Relaxed crystal structures

K2PdSe2 (Immm), relaxed in HSE06:
{"group": "Immm", "cell": {"a": 3.77, "b": 7.447, "c": 9.742}, "sites": [["K", "4i", 0, 0, 0.3044], ["Pd", "2b", 0, 0.5, 0.5], ["Se", "4g", 0, 0.2182, 0]]}

K2PtSe2 (Immm), relaxed in HSE06:
{"group": "Immm", "cell": {"a": 3.761, "b": 7.437, "c": 9.791}, "sites": [["K", "4i", 0, 0, 0.3015], ["Pt", "2b", 0, 0.5, 0.5], ["Se", "4g", 0, 0.218, 0]]}

Y2Se3 (C2/m), relaxed in HSE06:
{"group": "C2/m", "cell": {"a": 7.094, "b": 12.27, "c": 7.038, "beta": 109.48}, "sites": [["Y", "2b", 0, 0.5, 0], ["Y", "2c", 0, 0, 0.5], ["Y", "4h", 0, 0.6679, 0.5], ["Se", "4i", 0.2611, 0, 0.2552], ["Se", "8j", 0.249, 0.3374, 0.2576]]}

Y2TeSe2 (C2/m), relaxed in HSE06:
{"group": "C2/m", "cell": {"a": 7.349, "b": 12.404, "c": 7.357, "beta": 112.32}, "sites": [["Y", "2b", 0, 0.5, 0], ["Y", "2c", 0, 0, 0.5], ["Y", "4h", 0, 0.6738, 0.5], ["Te", "4i", 0.2364, 0, 0.2312], ["Se", "8j", 0.238, 0.3392, 0.2697]]}

Y2Se2S (P21/m), relaxed in HSE06:
{"group": "P2_1/m", "cell": {"a": 7.15, "b": 4.048, "c": 9.683, "beta": 88.18}, "sites": [["Y", "2e", 0.6092, 0.25, 0.148], ["Y", "2e", 0.252, 0.25, 0.4789], ["Se", "2e", 0.7359, 0.75, 0.979], ["S", "2e", 0.4531, 0.75, 0.3412], ["Se", "2e", 0.0963, 0.75, 0.6517]]}

Y2Se2S (Pmmm), relaxed in HSE06:
{"group": "Pmmm", "cell": {"a": 4.047, "b": 12.732, "c": 5.529}, "sites": [["Y", "2o", 0.5, 0.1603, 0], ["Y", "2n", 0, 0.3404, 0.5], ["Se", "1a", 0, 0, 0], ["Se", "1h", 0.5, 0.5, 0.5], ["S", "2m", 0, 0.3042, 0], ["Se", "2p", 0.5, 0.1863, 0.5]]}

Y2TeSe2 (Immm), relaxed in HSE06:
{"group": "Immm", "cell": {"a": 4.237, "b": 13.469, "c": 5.636}, "sites": [["Y", "4h", 0, 0.3354, 0.5], ["Te", "2a", 0, 0, 0], ["Se", "4g", 0, 0.3058, 0]]}

Sc2Se2S (Pmmm), relaxed in HSE06:
{"group": "Pmmm", "cell": {"a": 3.784, "b": 11.882, "c": 5.259}, "sites": [["Sc", "2o", 0.5, 0.1632, 0], ["Sc", "2n", 0, 0.3386, 0.5], ["Se", "1a", 0, 0, 0], ["Se", "1h", 0.5, 0.5, 0.5], ["S", "2m", 0, 0.309, 0], ["Se", "2p", 0.5, 0.181, 0.5]]}

Sc2Se2S (C2/m), relaxed in HSE06:
{"group": "C2/m", "cell": {"a": 12.999, "b": 3.788, "c": 10.472, "beta": 113.8}, "sites": [["Sc", "4i", 0.6656, 0, 0.3246], ["Sc", "4i", 0.342, 0, 0.163], ["S", "4i", 0.6976, 0, 0.0978], ["Se", "4i", 0.6756, 0, 0.5882], ["Se", "4i", 1.004, 0, 0.2332]]}
